Relaxed structures from a DFT study of S substituting for Co at the coincidence interface of B20 CoSi(001) with O-terminated α-quartz SiO2(0001)

They can include metastable forms and reference structures, such as a clean host or a free molecule. Learned potentials proposed many of the starting structures, and made any amorphous part.

A periodic cell (Co63SSi64), relaxed in r2SCAN:
128
Lattice="0 8.7648 8.7648 8.7648 0 8.7648 8.7648 8.7648 0" pbc="T T T"
Co 4.942 4.779 0.461
S 9.201 8.908 1.099
Co 3.664 2.595 1.362
Co 8.064 7.009 1.382
Co 10.262 7.851 2.639
Co 1.449 3.489 2.657
Co 5.847 3.493 2.653
Si 4.979 5.638 2.697
Co 5.839 7.877 2.664
Si 9.321 10.17 2.936
Si 3.615 3.447 3.515
Co 2.757 1.293 3.568
Co 2.742 5.673 3.558
Co 7.125 5.677 3.559
Si 7.953 7.813 3.591
Co 7.1 10.077 3.575
Co 4.935 0.389 4.84
Co 0.554 4.77 4.838
Co 4.938 4.77 4.84
Co 9.315 4.767 4.849
Co 4.933 9.151 4.847
Si 5.805 2.624 4.887
Si 5.791 6.999 4.9
Si 10.182 6.99 4.908
Co 9.309 9.132 4.883
Si 10.213 11.408 4.932
Co 3.657 2.58 5.748
Co 8.037 2.575 5.746
Si 2.793 4.813 5.701
Si 7.171 4.806 5.712
Si 7.156 9.204 5.733
Si 11.559 9.191 5.717
Co 3.648 6.963 5.758
Co 8.026 6.953 5.769
Co 12.419 6.955 5.758
Co 8.037 11.35 5.755
Co 5.849 3.48 7.03
Co 10.234 3.496 7.028
Co 1.46 7.854 7.036
Co 5.839 7.872 7.039
Co 10.228 7.87 7.04
Co 14.602 7.878 7.023
Co 5.854 12.267 7.035
Co 10.227 12.253 7.042
Si 4.99 5.633 7.072
Si 9.361 5.635 7.082
Si 4.985 10.024 7.074
Si 9.358 10.02 7.09
Si 13.731 10.017 7.069
Si 9.356 14.383 7.064
Co 7.122 1.288 7.937
Si 8.007 3.423 7.902
Co 2.779 5.636 7.907
Co 7.126 5.676 7.946
Co 11.508 5.684 7.947
Si 3.589 7.84 7.91
Si 7.989 7.827 7.906
Si 12.367 7.822 7.897
Co 7.131 10.07 7.944
Co 11.505 10.066 7.946
Si 7.99 12.215 7.899
Si 12.381 12.201 7.894
Co 2.719 10.073 7.978
Co 7.137 14.478 7.96
Si 10.215 2.726 9.246
Co 4.931 4.779 9.226
Co 9.31 4.803 9.228
Co 4.983 9.158 9.208
Co 9.316 9.153 9.226
Co 13.659 9.163 9.218
Co 9.311 13.522 9.233
Si 10.224 15.63 9.207
Si 5.806 7.002 9.264
Si 10.184 7.013 9.272
Si 14.56 7.022 9.269
Si 5.814 11.402 9.268
Si 10.181 11.383 9.272
Si 14.549 11.418 9.251
Co 8.023 2.622 10.131
Si 7.158 4.829 10.09
Si 11.556 4.83 10.095
Co 3.652 6.957 10.121
Co 8.034 6.966 10.136
Co 12.419 6.965 10.142
Si 2.957 9.195 10.135
Si 7.181 9.199 10.092
Si 11.538 9.201 10.095
Si 15.748 9.296 10.109
Co 8.04 11.348 10.137
Co 12.412 11.346 10.133
Si 7.171 13.582 10.094
Si 11.561 13.564 10.094
Co 5.843 7.872 11.41
Co 10.228 7.875 11.418
Co 10.227 12.25 11.418
Co 14.592 12.263 11.418
Si 9.358 5.647 11.462
Si 5.003 10.034 11.466
Si 9.362 10.02 11.461
Si 13.7 10.033 11.487
Si 9.354 14.377 11.472
Si 13.736 14.404 11.462
Co 7.115 5.689 12.323
Si 7.989 7.829 12.275
Si 12.366 7.825 12.29
Co 7.13 10.067 12.32
Co 11.501 10.062 12.335
Si 7.994 12.209 12.284
Si 12.363 12.213 12.291
Si 16.718 12.253 12.294
Co 11.503 14.448 12.33
Si 12.396 16.574 12.3
Si 10.187 7.002 13.64
Co 9.316 9.144 13.598
Co 13.694 13.538 13.609
Si 10.178 11.379 13.661
Si 14.557 11.399 13.662
Si 14.564 15.77 13.652
Si 7.162 9.195 14.449
Co 8.04 6.954 14.497
Si 11.549 9.2 14.484
Co 12.416 11.341 14.531
Si 11.552 13.581 14.476
Si 15.933 13.588 14.476
Si 13.751 14.409 15.848
Si 9.338 9.98 15.851
Si 16.784 16.633 16.597
Si 12.391 12.22 16.657

A periodic cell (Co80O84SSi116), relaxed in r2SCAN with the first 53 atoms held:
281
Lattice="8.7644 0 0 -4.3822 17.5288 0 0.4487 0.4788 22.386" pbc="T T T"
Si 4.961 2.106 0.055
Si 5.24 7.024 0.192
Co 1.742 8.999 0.379
Si 0.798 11.449 0.407
Si 0.875 2.585 0.453
Si -3.545 15.672 0.505
Si 0.904 15.664 0.513
Co 1.72 0.313 0.612
Co 6.08 4.742 0.554
Co 1.71 4.808 0.555
Si 0.775 6.864 0.585
Co 6.117 9.206 0.722
Co 1.696 13.531 0.729
Co 6.09 0.322 0.773
Co -2.66 13.545 0.801
Si -0.496 4.602 1.247
Si 8.269 0.207 1.279
Si -0.508 8.976 1.32
Si 3.877 13.313 1.329
Si 3.868 0.141 1.441
Co 3.057 2.437 1.383
Si 3.843 4.599 1.356
Co -1.408 6.84 1.446
Co 3.075 6.915 1.446
Si 3.875 9.056 1.356
Co -1.292 11.284 1.366
Si -0.504 13.457 1.439
Co 7.423 2.461 1.516
Co 2.893 11.208 1.535
Co -1.381 15.606 1.588
Co 3.031 15.618 1.562
Si 5.923 9.866 20.24
Si 1.779 1.91 20.289
Si 1.935 6.838 20.293
Si 1.665 12.05 20.29
Si -2.712 14.77 20.303
Si 1.408 17.558 20.334
Si 5.902 5.007 20.362
O 5.599 11.293 20.96
O 2.257 5.487 21.055
O 2.32 0.68 21.152
O 5.605 1.396 21.216
O 0.958 2.953 21.24
O -2.026 13.551 21.185
O 5.63 6.295 21.336
O 5.339 15.816 21.296
O 1.158 16.252 21.252
O 1.503 8 21.426
O 6.083 8.739 21.401
O 1.635 10.843 21.438
O 1.351 13.187 21.415
O 6.093 3.86 21.544
Si -2.283 12.115 22.076
Co 0.838 1.57 2.695
Co 5.195 1.593 2.744
Si 1.712 3.799 2.698
Si 6.041 3.795 2.661
Co 0.846 5.942 2.711
Co 5.19 5.953 2.686
Si 1.693 8.201 2.69
Si 6.044 8.175 2.727
Co 0.76 10.288 2.69
Co 5.201 10.342 2.786
Si -2.733 12.518 2.776
Si 1.663 12.571 2.79
Co 0.805 14.731 2.839
Co 5.151 14.716 2.783
Si 1.691 16.948 2.815
Si -2.722 16.951 2.79
Si -1.32 5.949 3.525
Si 3.073 5.975 3.544
Si -1.35 10.361 3.538
Si 3.057 1.596 3.568
Si 7.448 1.602 3.582
Co -0.4 3.726 3.608
Co 3.941 3.718 3.612
Co -0.434 8.1 3.615
Co 3.946 8.119 3.635
Si 3.05 10.359 3.581
Si -1.35 14.741 3.642
Si 3.041 14.744 3.636
Co -0.458 12.488 3.667
Co 3.914 12.488 3.683
Co -0.45 16.885 3.7
Co 3.942 16.898 3.69
Co 1.736 0.289 4.949
Co 1.768 4.632 4.89
Co 6.153 4.627 4.874
Si 0.899 6.781 4.923
Si 5.271 6.768 4.911
Co 1.744 9.037 4.881
Co 6.112 9.03 4.891
Co -2.664 13.42 4.939
Co 6.138 0.277 4.95
Si 0.883 2.408 4.974
Si 5.28 2.414 4.955
Si 0.862 11.172 4.952
Si 5.247 11.18 4.982
Co 1.734 13.409 4.964
Si -3.542 15.574 5.014
Si 0.868 15.576 5.026
Si 3.911 4.581 5.749
Co -1.352 6.831 5.749
Si -0.515 8.999 5.726
Si 3.868 0.222 5.84
Co 7.427 2.48 5.846
Si -0.475 4.594 5.753
Co 3.035 6.831 5.798
Si 3.882 8.984 5.762
Co -1.377 11.236 5.833
Co 2.975 11.231 5.843
Si -0.513 13.378 5.8
Si 3.864 13.366 5.817
Si 8.227 0.236 5.863
Co 3.034 2.438 5.854
Co -1.398 15.64 5.851
Co 2.992 15.637 5.887
Co 5.246 5.916 7.048
Co 0.767 1.549 7.136
Co 5.234 1.539 7.077
Si 1.714 3.75 7.129
Co 0.858 5.904 7.073
Si 1.727 8.142 7.126
Si 6.085 8.167 7.085
Co 0.834 10.255 7.05
Co 5.176 10.299 7.102
Co 0.818 14.693 7.118
Si 6.126 3.723 7.216
Si -2.729 12.552 7.186
Co 5.137 14.725 7.153
Si -2.734 16.929 7.209
Si 1.646 12.495 7.339
Si 1.687 16.969 7.304
Si 3.113 5.959 7.93
Si -1.249 6.059 7.874
Co -0.41 8.139 7.918
Si 3.013 10.306 7.926
Si 2.94 14.649 7.944
Si -1.38 14.679 7.863
Co 3.983 3.764 7.957
Co 3.931 8.088 8.027
Si -1.229 10.438 8.011
Co 3.903 12.483 8.004
Co -0.54 12.6 8.025
Si 3.234 1.584 8.077
Co -0.372 3.674 8.147
Co -0.443 16.828 8.118
Si 7.361 1.616 8.174
Co 3.871 16.936 8.165
Co 1.748 0.34 9.205
Co 6.282 4.83 9.163
Co 6.165 9.075 9.161
Co 1.812 4.685 9.258
Si 5.335 6.835 9.306
Co -2.759 13.38 9.332
Si 1.093 2.455 9.376
Si 0.923 6.875 9.409
Co 1.815 8.935 9.377
Co 0.7 11.112 9.425
Si 5.249 11.131 9.438
Co 1.614 15.879 9.397
Co 5.514 0.759 9.557
Co 1.897 13.287 9.61
Si -2.743 15.685 9.717
Co 3.906 14.987 9.835
Co -0.548 14.818 9.894
Si 4.148 4.644 10.016
Si -0.471 9.184 9.992
Co 2.949 11.08 9.985
Co 3.207 2.476 10.115
Si -0.377 4.934 10.059
Co -1.248 7.081 10.094
Si 4.054 9.043 10.147
Co 3.062 6.675 10.247
Si 3.079 17.302 10.274
Si -0.857 12.567 10.357
Si -0.816 17.441 10.42
Si 4.075 12.911 10.6
S 5.966 4.204 11.238
Si 1.666 14.676 11.28
Si 5.553 2.038 11.351
Si 1.958 5.093 11.42
Si 1.628 10.007 11.404
O 4.057 8.057 11.571
O 3.836 17.689 11.686
O 0.186 4.916 11.795
O -1.215 12.141 11.927
O 7.213 6.886 11.964
O 0.156 14.897 11.984
O -1.118 17.102 12.034
O 4.044 2.357 12.077
O 0.129 9.939 12.152
O 4.329 12.78 12.228
O 6.504 1.797 12.69
O 2.532 14.679 12.674
O 2.5 4.384 12.775
O 2.461 9.66 12.787
Si -0.687 5.956 12.893
Si -0.572 11.139 13.021
Si -0.491 15.99 13.03
Si 7.842 0.961 13.057
Si 3.608 8.565 13.075
Si 3.582 3.308 13.336
Si 3.645 13.716 13.35
O 0.295 1.901 13.58
O 0.51 6.734 13.648
O 4.835 9.267 13.81
O 7.313 5 13.948
O 0.51 11.981 13.871
O 0.592 16.738 13.943
O 3.031 7.353 13.975
O -1.587 10.386 13.997
O 4.744 14.661 14.016
O -1.493 15.18 13.988
O 4.771 4.113 14.054
O 2.84 2.309 14.342
O 3.104 17.467 14.252
O 2.977 12.764 14.46
Si 1.336 1.987 14.836
Si 1.648 6.995 14.759
Si 6.036 9.61 14.818
Si 6.099 4.509 14.898
Si -2.688 14.599 14.902
Si 1.751 17.038 15.021
Si 1.595 12.196 15.052
O -2.41 13.089 15.431
O 1.359 0.549 15.54
O 6.556 8.232 15.493
O 1.853 5.662 15.627
O 6.553 3.192 15.708
O 1.217 8.228 15.71
O 1.93 10.781 15.734
O 2.087 15.687 15.83
O 0.966 3.164 15.877
O 5.759 5.724 15.914
O 5.644 0.707 15.995
O 5.541 10.615 15.982
O 1.028 13.264 16.132
O -2.929 15.505 16.202
Si 6.095 7.145 16.61
Si 1.478 9.528 16.631
Si 5.895 12.064 16.608
Si 1.428 4.497 16.668
Si -3.014 17.016 16.746
Si 6.035 2.08 16.77
Si 1.481 14.631 16.891
O 4.743 7.66 17.331
O 4.551 12.567 17.344
O 0.109 9.927 17.39
O 0.133 4.928 17.523
O 4.754 2.659 17.555
O 2.721 4.304 17.61
O 0.183 15.291 17.572
O 4.385 17.139 17.599
O -1.672 17.254 17.607
O 7.283 6.991 17.698
O 2.651 9.243 17.692
O -1.648 11.908 17.668
O 7.245 1.792 17.789
O 2.633 14.297 17.973
Si 3.837 8.434 18.416
Si -0.616 10.922 18.43
Si 3.809 3.54 18.526
Si -0.526 5.986 18.543
Si 3.799 13.337 18.546
Si -0.655 16.348 18.473
Si 8.189 0.756 18.594
O 0.712 1.544 19.125
O 0.359 17.425 19.119
O 4.744 9.506 19.221
O 0.477 11.823 19.221
O 4.751 4.619 19.32
O 0.648 6.799 19.283
O 4.91 14.178 19.338
O 3.208 7.387 19.455
O -1.428 9.996 19.478
O 3.062 12.257 19.521
O -1.508 15.445 19.495
O 3.06 2.619 19.587
O 7.304 5.195 19.606
O 2.918 17.585 19.747

A periodic cell (Co80O84SSi116), relaxed in r2SCAN with the first 53 atoms held:
281
Lattice="8.7644 0 0 -4.3822 17.5288 0 0.4487 0.4788 22.386" pbc="T T T"
Si 4.961 2.106 0.055
Si 5.24 7.024 0.192
Co 1.742 8.999 0.379
Si 0.798 11.449 0.407
Si 0.875 2.585 0.453
Si -3.545 15.672 0.505
Si 0.904 15.664 0.513
Co 1.72 0.313 0.612
Co 6.08 4.742 0.554
Co 1.71 4.808 0.555
Si 0.775 6.864 0.585
Co 6.117 9.206 0.722
Co 1.696 13.531 0.729
Co 6.09 0.322 0.773
Co -2.66 13.545 0.801
Si -0.496 4.602 1.247
Si 8.269 0.207 1.279
Si -0.508 8.976 1.32
Si 3.877 13.313 1.329
Si 3.868 0.141 1.441
Co 3.057 2.437 1.383
Si 3.843 4.599 1.356
Co -1.408 6.84 1.446
Co 3.075 6.915 1.446
Si 3.875 9.056 1.356
Co -1.292 11.284 1.366
Si -0.504 13.457 1.439
Co 7.423 2.461 1.516
Co 2.893 11.208 1.535
Co -1.381 15.606 1.588
Co 3.031 15.618 1.562
Si 5.923 9.866 20.24
Si 1.779 1.91 20.289
Si 1.935 6.838 20.293
Si 1.665 12.05 20.29
Si -2.712 14.77 20.303
Si 1.408 17.558 20.334
Si 5.902 5.007 20.362
O 5.599 11.293 20.96
O 2.257 5.487 21.055
O 2.32 0.68 21.152
O 5.605 1.396 21.216
O 0.958 2.953 21.24
O -2.026 13.551 21.185
O 5.63 6.295 21.336
O 5.339 15.816 21.296
O 1.158 16.252 21.252
O 1.503 8 21.426
O 6.083 8.739 21.401
O 1.635 10.843 21.438
O 1.351 13.187 21.415
O 6.093 3.86 21.544
Si -2.283 12.115 22.076
Si 6.037 3.8 2.65
Co 0.838 1.571 2.683
Co 5.194 1.595 2.73
Si 1.708 3.805 2.685
Co 0.84 5.95 2.708
Co 5.184 5.96 2.682
Si 1.691 8.208 2.691
Si 6.042 8.181 2.729
Co 0.758 10.293 2.697
Co 5.201 10.347 2.794
Si -2.728 12.522 2.787
Si 1.67 12.573 2.801
Co -3.607 14.712 2.788
Co 0.813 14.725 2.849
Si -2.72 16.946 2.779
Si 1.69 16.941 2.813
Si -1.329 5.961 3.522
Si 3.067 5.987 3.539
Si -1.349 10.368 3.549
Si 3.059 1.596 3.551
Si 7.445 1.595 3.564
Co -0.407 3.739 3.587
Co 3.935 3.725 3.598
Co -0.441 8.107 3.617
Co 3.941 8.129 3.638
Si 3.05 10.367 3.59
Si 3.048 14.739 3.646
Co -0.452 12.493 3.684
Co 3.919 12.492 3.704
Si -1.341 14.738 3.652
Co -0.441 16.873 3.7
Co 3.948 16.887 3.68
Co 6.129 4.64 4.849
Co 1.746 0.294 4.919
Co 6.136 0.268 4.941
Si 0.88 2.422 4.932
Si 5.264 2.413 4.925
Co 1.76 4.646 4.867
Si 0.886 6.791 4.922
Si 5.257 6.778 4.914
Co 1.74 9.042 4.885
Co 6.106 9.035 4.899
Si 0.87 11.177 4.97
Si 5.25 11.183 5.002
Co -2.654 13.426 4.965
Co 1.745 13.414 4.993
Si -3.527 15.569 5.019
Si 0.883 15.566 5.058
Si -0.495 4.611 5.716
Si 3.892 4.595 5.728
Si -0.521 8.993 5.74
Si 3.881 0.232 5.817
Si 8.243 0.225 5.812
Co 3.026 2.447 5.826
Co 7.396 2.48 5.781
Co -1.373 6.83 5.758
Co 3.021 6.841 5.795
Si 3.873 8.992 5.775
Si -0.494 13.391 5.828
Co -1.371 11.235 5.851
Co 2.988 11.239 5.87
Si 3.871 13.377 5.862
Co -1.369 15.643 5.877
Co 3.012 15.623 5.914
Co 5.221 1.535 7.051
Co 0.753 1.577 7.062
Si 1.7 3.756 7.112
Co 0.839 5.915 7.056
Co 5.207 5.918 7.052
Si 1.707 8.14 7.135
Si 6.065 8.153 7.09
Co 0.833 10.254 7.065
Co 5.169 10.296 7.128
Si -2.674 17.03 7.135
Si 6.097 3.747 7.157
Si -2.707 12.545 7.201
Co 0.863 14.684 7.202
Co 5.191 14.742 7.191
Si 1.679 16.967 7.306
Si 1.69 12.498 7.355
Co -0.419 3.787 7.941
Co 3.957 3.764 7.914
Si -1.292 6.001 7.908
Si 3.055 5.96 7.926
Co -0.438 8.093 7.925
Si -1.355 14.722 7.922
Si 7.392 1.566 7.961
Co 3.911 8.08 8.042
Si 3.003 10.312 7.967
Si -1.218 10.428 8.033
Co -0.498 12.591 8.02
Si 3.209 1.631 8.061
Co 3.948 12.511 8.089
Si 3.076 14.735 8.086
Co 3.909 16.92 8.129
Co -0.463 16.86 8.191
Co 1.703 0.455 9.161
Co 1.711 4.663 9.248
Co 6.175 4.733 9.19
Co 6.16 9.044 9.161
Si 5.313 6.803 9.317
Si -3.216 15.855 9.279
Si 0.839 6.809 9.417
Co 1.788 8.9 9.391
Co -2.6 13.327 9.351
Co 1.721 15.991 9.398
Si 0.765 2.467 9.504
Co 0.719 11.072 9.47
Si 5.291 11.117 9.45
Co 1.964 13.415 9.535
Co 5.377 0.881 9.576
Co 7.179 2.662 9.84
Co -0.205 14.499 9.769
Si 4.047 4.689 9.923
Si -0.489 9.105 9.975
Co 3.012 11.055 10.016
Co 3.067 2.551 10.098
Co -1.312 6.991 10.116
Si -0.499 4.735 10.15
Co 2.992 6.683 10.223
Si 4.05 9.023 10.152
Si 3.093 17.663 10.168
Si -0.813 12.405 10.396
Si 3.995 13.071 10.469
Si -0.933 17.73 10.467
S -3.315 14.702 11.029
Si 1.675 14.809 11.263
Si 5.65 2.125 11.371
Si 1.9 5.1 11.403
Si 1.533 9.987 11.392
O 4.043 8.059 11.583
O 3.774 17.684 11.689
O 0.2 4.943 11.87
O 0.137 14.963 11.925
O 4.229 2.746 11.995
O 7.117 6.789 11.968
O -1.241 12.076 11.968
O -1.206 17.136 11.998
O 4.018 12.592 12.084
O 0.11 9.868 12.256
O 2.531 14.687 12.65
O 2.492 9.76 12.722
O 6.48 1.858 12.774
O 2.504 4.51 12.793
Si -0.723 5.946 12.92
Si -0.535 16.027 12.978
Si 7.826 0.974 13.06
Si 3.569 8.609 13.064
Si -0.6 11.087 13.076
Si 3.603 3.455 13.332
Si 3.57 13.606 13.275
O 0.296 1.901 13.565
O 0.394 6.793 13.714
O 7.289 4.943 13.934
O 2.93 7.413 13.938
O 4.784 9.262 13.861
O 0.451 11.96 13.93
O 4.782 14.435 13.899
O 0.559 16.783 13.884
O -1.639 10.37 14.043
O -1.511 15.197 13.953
O 4.73 4.246 14.136
O 2.859 2.322 14.188
O 3.083 17.473 14.252
O 2.918 12.737 14.449
Si 1.38 2.005 14.778
Si 1.589 7.025 14.767
Si -2.699 14.56 14.846
Si 6.106 4.515 14.94
Si 5.987 9.606 14.863
Si 1.712 17.035 14.989
Si 1.561 12.168 15.082
O 1.433 0.579 15.503
O 6.533 8.236 15.528
O -2.356 13.098 15.468
O 1.853 5.685 15.61
O 6.528 3.159 15.696
O 1.936 10.758 15.748
O 1.036 3.181 15.831
O 1.18 8.226 15.762
O 2.023 15.66 15.77
O 5.617 0.682 16.002
O 5.836 5.711 15.989
O 5.512 10.627 16.019
O -3.045 15.527 16.079
O 1.025 13.231 16.181
Si 5.893 12.079 16.626
Si 1.437 4.518 16.651
Si 6.106 7.154 16.657
Si 1.464 9.527 16.664
Si -3.027 17.018 16.684
Si 6.008 2.06 16.769
Si 1.472 14.628 16.883
O 4.541 12.604 17.328
O 4.733 7.648 17.351
O 0.095 9.949 17.403
O 4.726 2.655 17.54
O 0.123 4.936 17.493
O 4.376 17.18 17.54
O 2.717 4.333 17.614
O 0.183 15.281 17.582
O -1.69 17.19 17.568
O 7.292 7.03 17.747
O 2.636 9.24 17.724
O -1.675 11.914 17.711
O 7.219 1.798 17.796
O 2.645 14.341 17.958
Si 3.833 8.435 18.431
Si 3.801 3.549 18.521
Si -0.522 5.981 18.543
Si -0.627 10.933 18.451
Si 3.791 13.363 18.537
Si -0.66 16.34 18.471
Si 8.183 0.76 18.578
O 0.706 1.535 19.128
O 0.342 17.428 19.124
O 4.746 9.513 19.218
O 0.467 11.834 19.234
O 4.754 4.616 19.317
O 0.662 6.785 19.275
O 4.908 14.188 19.336
O 3.218 7.389 19.477
O -1.421 9.991 19.495
O 3.05 12.276 19.503
O -1.504 15.443 19.504
O 3.05 2.625 19.578
O 7.307 5.185 19.602
O 2.912 17.574 19.725

A periodic cell (Co81O84Si116), relaxed in r2SCAN with the first 53 atoms held:
281
Lattice="8.7644 0 0 -4.3822 17.5288 0 0.4487 0.4788 22.386" pbc="T T T"
Si 4.961 2.106 0.055
Si 5.24 7.024 0.192
Co 1.742 8.999 0.379
Si 0.798 11.449 0.407
Si 0.875 2.585 0.453
Si -3.545 15.672 0.505
Si 0.904 15.664 0.513
Co 1.72 0.313 0.612
Co 6.08 4.742 0.554
Co 1.71 4.808 0.555
Si 0.775 6.864 0.585
Co 6.117 9.206 0.722
Co 1.696 13.531 0.729
Co 6.09 0.322 0.773
Co -2.66 13.545 0.801
Si -0.496 4.602 1.247
Si 8.269 0.207 1.279
Si -0.508 8.976 1.32
Si 3.877 13.313 1.329
Si 3.868 0.141 1.441
Co 3.057 2.437 1.383
Si 3.843 4.599 1.356
Co -1.408 6.84 1.446
Co 3.075 6.915 1.446
Si 3.875 9.056 1.356
Co -1.292 11.284 1.366
Si -0.504 13.457 1.439
Co 7.423 2.461 1.516
Co 2.893 11.208 1.535
Co -1.381 15.606 1.588
Co 3.031 15.618 1.562
Si 5.923 9.866 20.24
Si 1.779 1.91 20.289
Si 1.935 6.838 20.293
Si 1.665 12.05 20.29
Si -2.712 14.77 20.303
Si 1.408 17.558 20.334
Si 5.902 5.007 20.362
O 5.599 11.293 20.96
O 2.257 5.487 21.055
O 2.32 0.68 21.152
O 5.605 1.396 21.216
O 0.958 2.953 21.24
O -2.026 13.551 21.185
O 5.63 6.295 21.336
O 5.339 15.816 21.296
O 1.158 16.252 21.252
O 1.503 8 21.426
O 6.083 8.739 21.401
O 1.635 10.843 21.438
O 1.351 13.187 21.415
O 6.093 3.86 21.544
Si -2.283 12.115 22.076
Co 0.84 1.57 2.687
Co 5.195 1.593 2.736
Si 1.71 3.804 2.69
Si 6.039 3.799 2.654
Co 0.841 5.949 2.71
Co 5.186 5.958 2.686
Si 1.693 8.207 2.694
Si 6.044 8.181 2.732
Co 0.76 10.291 2.699
Co 5.202 10.345 2.796
Si -2.727 12.521 2.788
Si 1.67 12.572 2.802
Co -3.605 14.712 2.79
Si -2.717 16.947 2.786
Si 1.692 16.943 2.816
Co 0.814 14.726 2.85
Si -1.326 5.96 3.526
Si 3.069 5.987 3.543
Si 3.058 1.595 3.559
Si 7.448 1.596 3.569
Co -0.403 3.736 3.594
Co 3.938 3.723 3.604
Co -0.438 8.106 3.621
Co 3.943 8.129 3.643
Si -1.347 10.367 3.551
Si 3.052 10.367 3.593
Si 3.052 14.74 3.646
Co -0.451 12.493 3.686
Co 3.92 12.49 3.706
Si -1.34 14.74 3.654
Co -0.441 16.877 3.706
Co 3.951 16.888 3.683
Co 1.749 0.287 4.938
Co 6.145 0.27 4.949
Si 0.884 2.417 4.946
Si 5.268 2.412 4.935
Co 1.764 4.646 4.874
Co 6.135 4.639 4.857
Si 0.891 6.793 4.928
Si 5.261 6.779 4.92
Co 1.743 9.043 4.889
Co 6.111 9.036 4.902
Si 0.873 11.177 4.974
Si 5.251 11.182 5.006
Co -2.652 13.425 4.965
Co 1.748 13.416 4.992
Si -3.522 15.57 5.027
Si 0.887 15.573 5.052
Si -0.489 4.612 5.725
Si 3.897 4.596 5.736
Si -0.515 8.996 5.746
Si 3.875 0.231 5.834
Si 8.259 0.223 5.822
Co 3.028 2.446 5.835
Co 7.404 2.476 5.796
Co -1.368 6.831 5.763
Co 3.026 6.846 5.803
Si 3.872 8.996 5.784
Si -0.497 13.396 5.83
Co -1.365 11.237 5.854
Co 2.991 11.24 5.88
Si 3.875 13.377 5.863
Co -1.372 15.646 5.883
Co 3.023 15.631 5.914
Co 5.222 1.535 7.063
Co 0.769 1.561 7.085
Si 1.707 3.758 7.12
Co 0.849 5.923 7.065
Co 5.216 5.92 7.061
Si 1.721 8.153 7.148
Si 6.072 8.16 7.096
Co 0.841 10.259 7.075
Co 5.166 10.297 7.131
Si 6.106 3.746 7.17
Si -2.704 12.547 7.189
Co 0.856 14.701 7.176
Co 5.181 14.738 7.2
Si -2.684 16.977 7.207
Si 1.686 12.511 7.325
Si 1.69 16.971 7.3
Co 3.962 3.76 7.92
Si -1.28 6.008 7.917
Si 3.067 5.968 7.933
Co -0.431 8.102 7.931
Si -1.355 14.737 7.935
Si 7.408 1.556 7.974
Co -0.406 3.789 7.95
Si -1.204 10.448 8.043
Si 3.002 10.357 8.026
Co -0.485 12.615 8.032
Si 3.183 1.621 8.068
Co 3.924 8.095 8.06
Co 3.939 12.516 8.11
Si 3.047 14.752 8.072
Co -0.455 16.881 8.188
Co 3.925 16.89 8.165
Co 1.689 0.421 9.209
Co 6.191 4.74 9.201
Co 6.175 9.057 9.165
Co 1.726 4.67 9.253
Si 5.332 6.812 9.322
Co -2.599 13.312 9.33
Si 0.859 6.829 9.423
Co 1.818 8.924 9.409
Si 5.321 11.129 9.417
Co 1.683 16.018 9.4
Si 0.784 2.463 9.513
Co 0.732 11.089 9.486
Co 1.882 13.443 9.482
Si -3.235 15.755 9.489
Co 5.399 0.9 9.578
Co 7.2 2.669 9.846
Co -0.323 14.539 9.85
Si 4.058 4.692 9.923
Si -0.467 9.126 9.98
Co 3.076 2.55 10.103
Co -1.291 7.008 10.126
Co 3.071 11.117 10.135
Si -0.48 4.745 10.156
Co 3.01 6.693 10.228
Si 4.065 9.039 10.168
Si 3.096 17.647 10.183
Si 4.029 13.267 10.339
Si -0.811 12.434 10.421
Si -0.903 17.718 10.453
Co -3.173 14.537 11.23
Si 1.693 14.82 11.228
Si 5.675 2.146 11.373
Si 1.922 5.111 11.407
Si 1.599 9.97 11.416
O 4.079 8.053 11.587
O 3.778 17.68 11.707
O 0.225 4.95 11.878
O 3.858 12.433 11.879
O 4.248 2.749 12
O 7.167 6.823 11.988
O -1.21 12.09 12.012
O 0.189 14.98 11.962
O -1.166 17.153 12.01
O 0.155 9.874 12.255
O 2.58 14.648 12.608
O 6.508 1.886 12.781
O 2.537 4.533 12.8
O 2.522 9.72 12.775
Si -0.662 5.98 12.928
Si -0.456 16.076 12.986
Si 7.859 1.009 13.059
Si 3.651 8.609 13.077
Si -0.506 11.106 13.089
Si 3.616 13.502 13.086
Si 3.643 3.481 13.331
O 5.042 14.278 13.386
O 0.342 1.933 13.535
O 0.5 6.815 13.677
O 4.906 9.301 13.787
O 0.618 11.976 13.864
O 0.632 16.827 13.887
O 7.353 5.006 13.976
O 3.049 7.428 13.999
O -1.444 15.243 13.954
O 4.789 4.273 14.106
O -1.507 10.423 14.125
O 2.9 2.361 14.208
O 3.14 17.527 14.279
O 3.1 12.768 14.414
Si -2.717 14.57 14.673
Si 1.405 2.061 14.766
Si 1.659 7.072 14.766
Si 6.143 4.561 14.942
Si 6.061 9.64 14.851
Si 1.708 12.201 15.035
Si 1.764 17.094 15.009
O -2.44 13.161 15.418
O 1.442 0.658 15.531
O 6.565 8.269 15.542
O 6.555 3.213 15.716
O 1.882 5.759 15.658
O 1.214 8.306 15.704
O 1.036 3.259 15.783
O 2.048 10.811 15.756
O -3.307 15.595 15.761
O 2.067 15.732 15.808
O 5.633 0.74 15.995
O 5.831 5.752 15.984
O 5.518 10.662 15.978
O 1.14 13.28 16.095
Si 1.445 4.561 16.65
Si 1.5 9.581 16.641
Si 5.888 12.11 16.592
Si -3.083 16.983 16.583
Si 6.112 7.187 16.661
Si 6.037 2.104 16.777
Si 1.529 14.65 16.875
O 4.737 7.687 17.344
O 4.544 12.596 17.329
O 0.118 10.015 17.351
O -1.707 16.975 17.429
O 0.126 4.956 17.492
O 4.374 17.156 17.517
O 4.754 2.676 17.561
O 2.719 4.33 17.61
O -1.646 11.966 17.642
O 0.222 15.219 17.605
O 2.626 9.251 17.736
O 7.258 1.809 17.782
O 7.289 7.048 17.759
O 2.685 14.352 17.958
Si 3.826 8.445 18.436
Si -0.628 10.968 18.415
Si -0.653 16.29 18.447
Si 3.802 3.559 18.526
Si -0.526 5.992 18.547
Si 3.803 13.353 18.543
Si 8.196 0.746 18.561
O 0.725 1.502 19.12
O 0.321 17.406 19.113
O 4.727 9.517 19.24
O 0.462 11.845 19.232
O 4.743 4.63 19.325
O 0.654 6.793 19.285
O 4.923 14.179 19.33
O -1.449 10.018 19.436
O 3.213 7.38 19.462
O 3.049 12.272 19.5
O -1.498 15.436 19.51
O 3.048 2.625 19.572
O 7.303 5.181 19.593
O 2.902 17.572 19.699
